Relaxed structures: Fm-3m Pb(100) on Fm-3m TaN(100)

4 cells of Pb(100) on 5 of TaN(100), with [01-1] along [01-3]; the film is strained by −1.1% and −1.1% in the plane and +2.2% along its normal. The learned potential PET-MAD placed the film on the substrate, for up to three pairs of terminations. DFT then relaxed up to 6 Å on each side of the interface, with the rest of the substrate held and the rest of the film rigid, and the same atoms of each slab alone.

The interface (N30Pb20Ta30), relaxed in r2SCAN+rVV10:
80
Lattice="3.1032 6.2063 0 -6.2063 3.1032 0 0 0 38.4" pbc="T T F"
N -3.381 3.003 7.029
N -0.277 3.003 7.029
N -3.381 6.106 7.029
N -0.277 6.106 7.029
N 2.826 6.106 7.029
Ta -1.831 1.448 7.39
Ta -4.934 4.551 7.39
Ta -1.831 4.551 7.39
Ta 1.272 4.551 7.39
Ta -1.831 7.654 7.39
Ta -3.341 3.025 9.315
Ta -0.238 3.025 9.315
Ta -3.341 6.128 9.315
Ta -0.238 6.128 9.315
Ta 2.865 6.128 9.315
N -1.789 1.476 9.567
N -4.892 4.58 9.567
N -1.789 4.58 9.567
N 1.314 4.58 9.567
N -1.789 7.683 9.567
N -3.404 3.011 11.57
N -0.301 3.011 11.57
N -3.404 6.114 11.57
N -0.301 6.114 11.57
N 2.802 6.114 11.57
Ta -1.844 1.462 11.781
Ta -4.947 4.565 11.781
Ta -1.844 4.565 11.781
Ta 1.259 4.565 11.781
Ta -1.844 7.668 11.781
Ta 0.016 0.101 13.775
Ta -3.082 3.206 13.762
Ta 0.025 3.206 13.77
Ta -3.091 6.319 13.766
Ta 0.028 6.306 13.773
N -1.552 1.651 14.101
N -4.65 4.747 14.087
N 1.55 4.75 14.118
N -1.556 4.751 14.08
N -1.548 7.85 14.08
N -0.074 0.054 16.025
N -3.204 3.131 16.039
N -0.076 3.138 16.012
N -3.168 6.228 16.025
N -0.096 6.246 16.032
Ta -1.654 1.576 16.318
Ta -1.642 4.648 16.298
Ta -4.74 4.697 16.306
Ta 1.463 4.68 16.329
Ta -1.664 7.785 16.299
Ta -3.131 3.135 18.289
Ta -3.192 6.313 18.34
Ta -0.023 3.128 18.356
Ta -0.01 6.197 18.355
Ta 3 6.246 18.352
N -4.705 4.665 18.547
N -1.622 4.729 18.525
N -1.576 7.793 18.517
N -1.6 1.613 18.591
N 1.489 4.689 18.644
Pb -0.836 3.704 21.303
Pb -3.8 5.436 21.283
Pb 0.479 6.943 21.338
Pb -2.458 8.671 21.296
Pb 1.451 4.643 23.676
Pb -0.092 1.537 23.862
Pb -1.668 6.188 23.91
Pb -3.198 3.087 24.003
Pb -0.874 3.862 26.396
Pb -3.977 5.414 26.396
Pb 0.678 6.966 26.396
Pb -2.425 8.517 26.396
Pb -0.102 1.534 29.01
Pb -3.205 3.086 29.01
Pb 1.45 4.637 29.01
Pb -1.653 6.189 29.01
Pb -0.875 3.859 31.432
Pb -3.978 5.41 31.432
Pb 0.677 6.962 31.432
Pb -2.427 8.514 31.432

The strained slab of Fm-3m Pb(100) alone (Pb20), relaxed in r2SCAN+rVV10:
20
Lattice="3.1032 6.2063 0 -6.2063 3.1032 0 0 0 24" pbc="T T F"
Pb -1.029 3.822 6.834
Pb -4.131 5.363 6.834
Pb 0.523 6.913 6.834
Pb -2.579 8.475 6.834
Pb -0.23 1.471 9.354
Pb -3.335 3.026 9.356
Pb 1.32 4.577 9.356
Pb -1.781 6.126 9.356
Pb -0.989 3.79 11.99
Pb -4.092 5.341 11.99
Pb 0.562 6.893 11.99
Pb -2.541 8.444 11.99
Pb -0.217 1.461 14.605
Pb -3.32 3.013 14.605
Pb 1.334 4.564 14.605
Pb -1.769 6.116 14.605
Pb -0.99 3.786 17.026
Pb -4.093 5.338 17.026
Pb 0.561 6.889 17.026
Pb -2.542 8.441 17.026
